Relaxed structures: amorphous Si42Sb5Te45S8

A learned potential made each cell by melting and quenching, and DFT then relaxed it at 0 K.

A cell of the glass, with its volume free (S8Sb4Si41Te44), relaxed in r2SCAN+rVV10:
97
Lattice="14.4279 0 0 0 14.4279 0 0 0 14.4279" pbc="T T T"
S 12.108 5.005 0.034
Si 13.945 10.272 0.031
Si 6.506 5.552 0.16
Si 6.341 12.478 0.22
Si 8.849 8.189 0.565
Si 12.247 7.056 0.7
Sb 14.406 1.818 0.776
Te 9.567 10.552 0.765
Te 8.507 4.236 0.946
Te 6.413 7.929 1.021
Te 13.22 12.46 1.126
Si 7.31 14.409 1.098
Si 2.873 10.827 1.232
Te 4.377 4.803 1.273
Sb 5.199 1.502 1.533
Si 1.311 12.662 1.579
S 14.144 6.993 1.653
Si 0.316 9.051 1.921
Si 5.025 11.569 2.02
S 2.492 8.904 2.057
Te 10.431 7.4 2.392
Te 1.923 1.846 3.084
Te 8.799 14.118 3.118
Te 4.57 13.737 3.307
Si 1.914 13.739 3.594
Te 1.546 5.243 3.775
Te 11.235 3.372 4.039
Te 13.947 10.073 3.961
Te 6.047 10.254 3.961
Te 6.129 3.185 4.453
S 4.967 6.668 4.63
Te 10.515 10.157 4.89
Te 13.112 14.285 4.922
Si 0.901 3.154 5.046
Te 12.957 6.879 5.266
Si 7.62 14.083 5.368
Si 13.107 2.409 5.482
Si 3.055 6.25 5.522
Te 8.477 6.438 5.535
Si 6.22 5.334 5.762
Si 6.83 11.872 5.835
Te 2.262 12.761 5.889
Si 9.952 4.427 6.04
S 2.416 8.225 6.052
Si 6.844 1.671 6.355
Si 8.994 11.268 6.529
Si 14.221 12.618 6.559
Te 2.682 2.38 6.741
Te 9.662 13.696 6.799
Si 11.882 5.345 6.995
Sb 12.276 10.778 7.014
Si 13.285 8.352 7.287
Si 3.119 4.819 7.372
Te 8.81 2.789 7.585
Si 1.188 7.999 7.798
Te 12.902 3.171 7.863
Te 5.568 11.543 8.039
Te 5.32 1.06 8.147
Te 5.463 5.217 8.18
S 9.088 10.285 8.464
Te 1.266 5.686 8.836
Te 11.807 6.982 8.901
Si 14.312 13.052 8.902
Te 2.56 9.554 9.319
Te 12.22 14.318 9.389
Si 7.636 11.459 9.522
Te 13.268 10.909 10.044
Te 8.292 13.821 10.247
Sb 2.09 13.685 10.269
Te 1.926 2.097 10.636
Te 7.956 6.352 10.961
Si 0.768 9.638 11.048
Te 10.37 3.527 11.498
Te 6.943 10.109 11.567
Te 6.201 2.797 11.687
Te 10.755 8.965 11.78
Te 3.846 6.28 11.929
Si 12.725 14.056 11.865
Te 0.062 7.425 12.058
Si 6.123 5.248 12.296
Te 12.775 2.149 12.387
Si 3.785 2.404 12.353
Si 0.586 13.292 12.405
Si 9.243 13.267 12.491
Te 5.106 13.371 12.642
S 11.311 12.655 12.695
Si 9.41 7.151 12.918
Si 1.076 11.01 12.881
Si 12.646 8.604 13.395
Si 8.03 11.477 13.413
Si 3.234 4.364 13.477
Si 10.178 5.017 13.54
S 3.08 10.593 13.537
Si 3.786 0.66 13.898
Te 9.002 0.921 13.906
Te 0.833 4.305 14.098
Si 1.585 14.334 14.304

A cell of the glass, with its volume free (S8Sb6Si42Te45), relaxed in r2SCAN+rVV10:
101
Lattice="14.7814 0 0 0 14.7814 0 0 0 14.7814" pbc="T T T"
Te 11.477 2.134 0.18
Te 4.147 2.263 0.262
Te 13.782 10.444 0.266
Te 7.558 14.603 0.341
Sb 8.41 4.375 0.701
Si 6.275 7.173 1.013
Si 7.991 12.189 0.958
Si 4.005 10.074 1.333
Si 6.383 10.43 1.412
Te 12.476 6.584 1.478
Si 13.792 4.423 1.553
Sb 5.241 0.237 1.865
Te 4.001 7.655 2.121
S 11.28 12.811 2.282
Si 12.439 2.735 2.444
Te 1.347 4.449 2.497
Te 7.977 6.38 2.676
Si 9.286 12.394 2.942
Te 2.922 11.635 3.021
Te 14.662 13.744 3.133
Te 6.255 2.483 3.31
Si 13.856 1.31 3.67
Te 6.837 9.651 3.843
S 2.706 1.236 3.863
Te 10.468 3.468 3.896
Te 0.017 8.821 3.888
Te 11.01 8.856 4.026
Si 12.566 12.615 3.979
Si 1.038 2.563 4.178
Te 8.306 14.299 4.258
Si 9.15 10.548 4.358
Si 12.941 10.368 4.693
Si 2.166 9.906 4.794
Si 4.296 2.301 4.858
Te 3.79 4.75 5.386
Si 12.827 1.175 5.749
Te 13.793 4.902 5.846
Si 11.891 13.785 5.934
Si 11.84 3.284 6.004
Sb 4.096 8.29 6.041
Si 9.592 13.582 6.304
Si 0.67 3.049 6.486
Te 7.715 3.834 6.617
Te 1.304 11.52 6.708
Te 9.283 11.111 6.805
Te 4.623 0.91 6.944
Si 13.541 10.927 6.931
Te 5.108 10.758 7.029
S 14.478 1.212 7.11
Si 5.479 4.725 7.348
Te 1.795 7.594 7.557
S 12.87 12.845 7.625
Te 8.571 0.187 8.139
Si 10.997 3.557 8.178
Si 4.36 2.95 8.403
Te 5.701 6.923 8.42
Si 2.028 3.266 8.527
S 13.177 9.472 8.482
Si 1.856 9.813 8.653
Sb 8.936 5.022 8.93
Si 10.276 1.643 9.277
Si 3.959 10.637 9.253
Te 12.938 4.38 9.593
Te 1.263 1.093 9.735
S 1.664 4.854 9.963
Si 14.683 9.942 9.979
Te 3.285 12.982 9.954
Te 10.43 11.723 10.106
Te 12.105 0.271 10.323
Te 10.815 7.484 10.384
Si 13.671 2.195 10.559
Te 5.246 2.31 10.692
Te 8.938 2.962 10.945
Te 7.476 9.338 10.928
Te 14.449 12.122 11.209
Si 5.104 10.076 11.256
Te 7.021 13.518 11.267
Si 2.932 1.923 11.547
Te 0.082 7.838 11.613
Si 8.487 11.508 11.717
Si 4.863 12.397 11.847
Si 1.715 3.879 11.933
Si 12.074 11.597 11.99
Si 12.363 7.654 12.264
Te 3.986 8.052 12.292
Si 14.533 2.772 12.623
Te 9.523 5.901 13.395
Si 12.069 9.709 13.371
Si 2.817 0.76 13.541
Te 2.293 5.399 13.749
Te 11.209 13.279 13.669
Si 12.011 5.916 13.824
Sb 2.64 10.026 13.772
Te 0.304 0.625 13.904
Si 9.385 11.53 13.922
Te 3.707 13.212 14.009
Si 13.164 3.882 14.127
Te 6.048 5.308 14.155
S 10.152 9.565 14.321
Sb 0.608 8.144 14.594
S 6.944 8.942 14.759

A cell of the glass, with its volume free (S8Sb4Si42Te45), relaxed in r2SCAN+rVV10:
99
Lattice="14.6518 0 0 0 14.6518 0 0 0 14.6518" pbc="T T T"
Te 9.841 0.765 0.124
Si 7.972 2.434 0.168
S 13.482 10.226 0.172
S 13.181 1.877 0.553
Si 11.74 11.4 0.697
Te 3.279 4.392 0.816
Te 10.66 5.316 1.145
S 1.908 1.108 1.162
Si 4.902 6.232 1.371
Si 4.075 10 1.359
Te 5.983 1.519 1.467
Te 0.428 7.577 1.602
Si 8.547 4.051 1.724
Si 0.082 10.04 1.945
Te 2.14 11.531 1.91
Te 6.085 11.435 1.97
Si 0.077 1.803 2.064
Te 12.634 13.326 2.066
Te 10.504 10.052 2.471
Si 6.738 5.337 2.561
Si 4.13 8.038 2.671
Te 14.505 4.234 2.783
Si 2.297 4.751 3.073
Te 7.778 7.551 3.172
Te 8.721 13.16 3.163
Si 7.561 0.715 3.287
Si 2.16 7.064 3.38
Te 9.376 2.526 3.58
Si 12.217 11.455 3.735
S 14.007 10.296 3.966
Te 0.35 0.395 4.219
Si 5.638 8.227 4.431
Te 3.566 3.113 4.661
Sb 6.276 4.224 4.941
Te 6.057 0.496 5.301
Te 12.509 3.642 5.349
Te 5.991 10.481 5.338
Sb 10.321 14.388 5.292
Sb 11.042 7.291 5.397
Te 1.465 7.418 5.763
Si 14.109 1.899 6.029
Te 8.838 9.127 5.96
Si 5.51 6.517 6.058
Te 11.59 11.991 6.108
Te 9.252 5.137 6.174
Si 8.111 0.338 6.852
Si 7.699 7.013 6.949
Te 2.775 14.396 6.913
Si 2.917 3.824 7.119
Si 3.31 6.18 7.064
Te 11.962 1.592 7.379
Si 0.906 2.716 7.647
Te 12.234 7.925 7.863
Te 8.467 2.473 8.059
Te 6.724 13.503 8.431
Si 1.561 0.739 8.779
Te 14.394 4.614 8.908
Te 1.191 9.144 8.901
Te 7.52 10.012 8.895
Te 4.461 2.995 8.978
Si 8.334 7.646 9.093
Te 14.553 13.509 9.14
Si 2.856 7.2 9.189
Te 10.524 13.017 9.479
Si 10.583 7.29 9.656
S 4.481 8.472 9.835
Si 2.504 2.113 10.425
Te 10.69 4.83 10.361
Si 8.19 12.985 10.424
Si 2.988 9.858 10.515
Te 4.1 12.115 10.721
Te 6.999 6.503 10.824
Si 1.135 4.013 10.944
Te 13.063 10.204 11.053
Te 2.758 5.878 11.324
Si 7.635 10.827 11.269
Te 12.739 1.561 11.492
Si 11.131 8.655 11.541
Si 11.839 12.376 11.546
Si 13.642 13.868 11.473
S 8.033 14.576 11.818
Si 8.865 5.324 12.058
Si 9.457 10.018 12.506
Si 5.63 11.04 12.491
Te 3.647 1.428 12.589
Te 7.177 3.504 12.678
Te 2.039 9.399 12.801
S 0.169 4.235 12.902
S 11.806 7.33 13.105
Te 0.558 13.188 13.333
Si 14.248 2.225 13.35
Si 10.439 11.948 13.398
Si 8.619 13.536 13.634
Si 1.446 0.85 13.71
Te 5.383 7.076 13.728
Si 9.891 6.64 13.781
Si 4.35 9.403 13.753
Sb 6.076 12.976 14.221
Te 8.591 8.716 14.463

A cell of the glass, with its volume free (S8Sb6Si42Te45), relaxed in r2SCAN+rVV10:
101
Lattice="14.7544 0 0 0 14.7544 0 0 0 14.7544" pbc="T T T"
Si 10.511 9.032 0.007
Te 1.571 10.48 0.093
Si 12.346 11.735 0.43
Si 2.912 14.151 0.53
Sb 6.614 8.801 0.601
Si 14.618 12.265 0.641
Te 11.296 14.075 0.554
S 5.346 2.185 0.846
Sb 4.003 11.798 0.837
S 6.872 5.077 1.028
Te 1.591 4.074 1.228
Si 10.599 4.988 1.215
Te 0.059 7.755 1.627
Si 0.418 1.961 1.794
Te 11.243 10.226 2.11
Te 7.594 13.181 2.1
Si 8.523 5.568 2.287
Si 14.69 5.425 2.55
Si 12.515 4.571 2.617
Te 8.526 8.11 2.569
Si 9.821 14.26 2.641
Te 2.332 0.374 2.838
Si 4.701 1.515 2.768
Te 9.259 1.951 3.084
Te 14.547 12.758 3.114
Te 13.058 2.116 3.174
Sb 2.077 11.073 3.588
Si 6.244 14.701 3.642
Si 1.29 8.622 3.713
Te 3.756 8.065 4.223
Te 4.375 3.32 4.489
S 0.741 5.143 4.542
Te 11.376 13.552 4.594
Te 11.759 5.801 4.706
Te 7.997 5.31 4.755
Si 7.735 1.172 4.963
Te 4.878 13.123 5.02
Te 12.881 10.112 5.409
Si 6.709 3.268 5.471
Te 8.483 10.701 5.468
Si 0.014 8.452 5.642
Si 14.059 6.216 5.715
Te 2.141 11.655 6.417
Si 6.865 12.412 6.403
Si 8.157 14.358 6.662
Si 3.518 8.158 6.772
Si 10.343 13.554 6.928
Te 10.308 2.623 7.008
Si 1.549 9.338 7.167
Te 10.223 7.377 7.445
Si 11.565 9.526 7.474
Si 9.927 11.274 7.487
Te 2.984 5.826 7.602
S 13.912 5.435 7.717
Te 6.57 4.365 7.812
Te 5.754 8.723 7.821
Sb 14.184 12.841 8.241
Si 11.162 0.589 8.308
Si 8.359 2.806 8.638
Sb 5.879 11.444 8.644
Te 7.059 0.607 8.66
Sb 13.984 0.964 8.705
Te 2.138 1.652 8.748
Si 0.793 6.382 8.762
Si 0.563 8.74 9.169
Si 12.989 9.43 9.353
Te 8.533 11.237 9.623
Si 10.786 6.716 9.817
Te 1.474 12.353 10.113
Te 12.398 11.802 10.201
Te 11.736 4.429 10.383
S 4.686 0.043 10.743
Te 10.197 0.606 10.71
Si 9.582 3.131 10.661
S 12.354 7.889 10.718
Te 8.532 7.128 10.794
S 4.811 6.356 10.87
Te 0.967 5.141 10.952
Si 2.741 0.89 11.064
Te 2.043 9.082 11.197
Te 13.741 0.839 11.471
Si 2.813 6.727 11.623
Si 1.062 14.21 11.812
Te 6.323 3.318 12.42
Si 5.516 14.396 12.684
Si 8.793 3.853 12.756
Si 5.448 5.696 12.815
Te 2.855 2.634 12.874
Te 4.807 11.96 12.88
Te 7.99 14.61 12.909
Si 9.158 6.146 13.037
Te 12.156 10.238 13.187
Te 8.475 10.178 13.771
Te 13.331 6.187 13.87
Te 3.361 6.494 14.068
Si 4.26 0.978 14.205
Si 7.162 6.539 14.201
Si 0.843 14.035 14.208
Si 11.006 6.721 14.418
Te 10.315 2.876 14.528
S 14.549 1.092 14.698

A cell of the glass, with its volume free (S8Sb4Si42Te45), relaxed in r2SCAN+rVV10:
99
Lattice="14.7532 0 0 0 14.7532 0 0 0 14.7532" pbc="T T T"
Si 0.525 4.276 0.515
Si 14.288 0.091 0.602
Te 5.158 8.087 0.607
Si 7.7 8.234 0.628
Te 5.95 13.79 0.556
S 14.251 6.167 0.698
S 12.803 1.567 1.062
Te 8.505 10.615 1.075
Te 13.329 12.53 1.148
Te 2.865 4.7 1.325
Te 10.912 4.59 1.379
Si 14.459 2.646 1.938
Te 1.494 0.882 1.953
Te 3.792 12.739 2.029
Si 13.045 5.571 2.351
Si 8.098 7.044 2.684
Te 8.183 1.45 2.861
Te 6.522 5.153 2.922
Te 11.992 9.528 2.969
Si 10.031 5.915 3.324
Te 0.908 11.874 3.661
Si 12.04 7.134 3.762
Te 14.174 4.015 4.004
S 4.439 1.317 4.087
Si 4.081 13.948 4.301
Sb 8.694 3.783 4.505
Te 5.041 8.592 4.534
Si 7.535 8.317 4.633
Si 6.523 0.977 4.663
Si 13.631 10.586 4.676
Te 6.365 13.229 5.017
Si 1.94 13.507 5.406
Te 11.122 2.38 5.579
Te 0.861 1.018 5.714
S 1.712 8.481 5.745
Te 8.552 10.377 5.699
Te 12.184 12.284 5.812
Te 12.874 6.964 6.121
Si 14.412 8.973 6.189
Si 7.404 2.359 6.428
Te 8.195 6.613 6.47
Te 4.449 4.737 6.559
Si 5.062 8.552 7.032
Si 9.473 1.436 7.178
Te 9.006 13.668 7.539
Si 2.805 8.95 7.558
Si 1.308 12.727 7.578
Si 5.949 6.449 7.653
Si 13.725 12.169 7.791
Si 2.071 1.185 7.94
Si 5.658 2.974 7.893
Te 4.537 0.745 7.998
Sb 6.945 10.034 8.097
Si 2.623 11.042 8.535
Te 14.035 9.731 8.618
Te 1.408 3.465 8.717
Te 4.983 12.018 8.696
Te 10.485 5.364 8.801
S 1.542 14.226 9.121
Te 2.473 7.014 9.21
S 13.047 13.56 9.246
Si 10.505 1.548 9.301
Te 12.976 2.25 9.26
Si 6.536 5.821 9.939
Sb 10.604 13.667 9.85
Si 5.356 3.813 10.095
Te 10.454 9.437 10.196
Si 3.096 4.382 10.335
Si 12.095 4.275 10.475
Si 8.688 4.993 10.483
Si 2.029 10.595 10.79
Si 9.424 2.768 11.009
Te 13.494 6.293 11.233
Si 2.988 8.5 11.171
S 5.086 9.047 11.238
Te 14.469 10.452 11.659
Te 7.602 12.057 11.74
Si 6.146 7.269 11.79
Si 11.5 7.751 11.798
Te 7.885 1.099 12.122
Te 3.373 12.426 12.121
Si 5.953 2.744 12.165
S 11.132 3.364 12.217
Si 9.04 10.044 12.2
Si 2.672 3.509 12.396
Te 9.657 6.14 12.675
Te 0.213 3.32 12.917
Si 8.032 8.063 12.993
Te 0.239 14.62 12.952
Te 4.016 1.496 13.181
Te 1.865 7.576 13.255
Si 3.156 5.407 13.687
Si 5.304 6.19 13.662
Sb 5.747 11.42 13.788
Te 11.347 12.885 13.863
Te 6.897 4.249 14.03
Si 10.355 10.585 14.035
Te 12.044 8.702 14.134
Te 1.261 12.259 14.07

A cell of the glass, with its volume free (S8Sb6Si42Te45), relaxed in r2SCAN+rVV10:
101
Lattice="14.6096 0 0 0 14.6096 0 0 0 14.6096" pbc="T T T"
Te 0.335 4.708 0.25
Te 3.384 6.844 0.302
Te 5.529 3.169 0.544
Si 4.769 12.4 0.485
Te 12.233 2.498 0.597
Te 9.122 5.301 0.693
Si 9.89 1.531 1.03
Te 0.792 9.631 1.365
Te 6.936 11.387 1.366
Si 7.034 6.658 1.464
Si 0.88 12.18 1.457
Si 5.002 5.416 1.591
Te 10.253 13.699 1.595
Te 12.232 6.539 2.265
Te 3.12 13.07 2.292
Si 9.558 3.442 2.446
Si 11.84 4.009 2.56
Si 8.113 13.112 2.813
Te 4.679 9.092 2.959
Te 10.665 10.417 3.139
Te 6.66 0.507 3.225
S 0.915 6.462 3.268
Te 8.372 7.591 3.431
Te 13.984 13.007 3.365
Si 13.157 10.604 3.884
Te 4.38 4.745 3.972
Te 0.619 2.009 4.062
Si 13.229 3.527 4.379
Te 8.144 4.028 4.447
Si 9.04 11.789 4.532
Si 2.55 6.346 4.635
Si 6.614 8.957 4.598
Si 14.189 5.635 4.731
Sb 10.747 0.693 4.792
Si 8.292 1.554 4.9
Te 12.148 7.058 5.011
Si 3.509 8.452 5.121
S 2.563 10.369 5.368
S 7.436 10.692 5.531
Si 10.362 13.002 6.1
Si 12.921 10.871 6.231
Sb 11.523 3.095 6.328
Si 0.991 2.621 6.476
Si 12.748 13.164 6.473
Te 5.442 7.954 6.637
Te 5.955 13.839 6.629
Te 1.319 5.321 6.696
Te 10.763 9.671 6.847
Te 1.306 13.337 6.816
Si 7.322 1.313 7.027
Si 1.574 10.843 7.225
S 14.41 9.679 7.381
Te 6.275 3.549 7.748
Te 13.646 2.212 7.936
Te 2.925 1.923 7.956
Te 8.698 6.542 8.413
Si 9.779 13.177 8.381
Si 8.52 0.517 8.873
Te 12.583 6.102 8.948
Si 6.021 13.079 9.042
Si 2.185 14.267 8.982
Te 12.189 13.559 9.182
Si 10.852 9.746 9.357
Te 2.88 10.52 9.387
Te 6.81 10.693 9.395
Si 7.967 4.313 9.468
Te 9.846 2.544 9.692
Si 9.194 11.362 9.843
Si 3.851 12.838 9.811
Si 10.637 7.446 9.892
S 1.17 5.269 10.269
Sb 12.981 10.966 10.319
S 6.961 14.576 10.277
S 0.718 14.46 10.564
Te 4.393 7.22 10.879
Si 13.743 5.163 10.997
Te 4.15 2.56 11.124
Te 13.225 2.757 11.553
Sb 7.178 7.433 11.578
Si 7.399 4.815 11.722
Si 2.262 4.168 11.774
Te 0.267 8.577 11.942
Si 3.76 12.975 12.148
Te 10.386 7.363 12.328
Te 9.235 11.904 12.321
Si 1.637 13.884 12.455
Si 11.725 11.602 12.566
Sb 9.661 3.98 12.745
Si 3.807 5.652 12.73
Si 5.455 4.003 12.769
Si 0.657 3.06 13.034
Sb 13.289 6.556 13.225
Te 8.725 1.402 13.424
Te 3.795 10.768 13.387
Te 12.713 13.796 13.368
Te 5.462 14.238 13.494
Si 14.305 10.212 13.79
Si 0.258 12.514 13.766
S 12.177 10.187 14.141
Te 1.609 1.104 14.246
Te 7.109 8.395 14.26
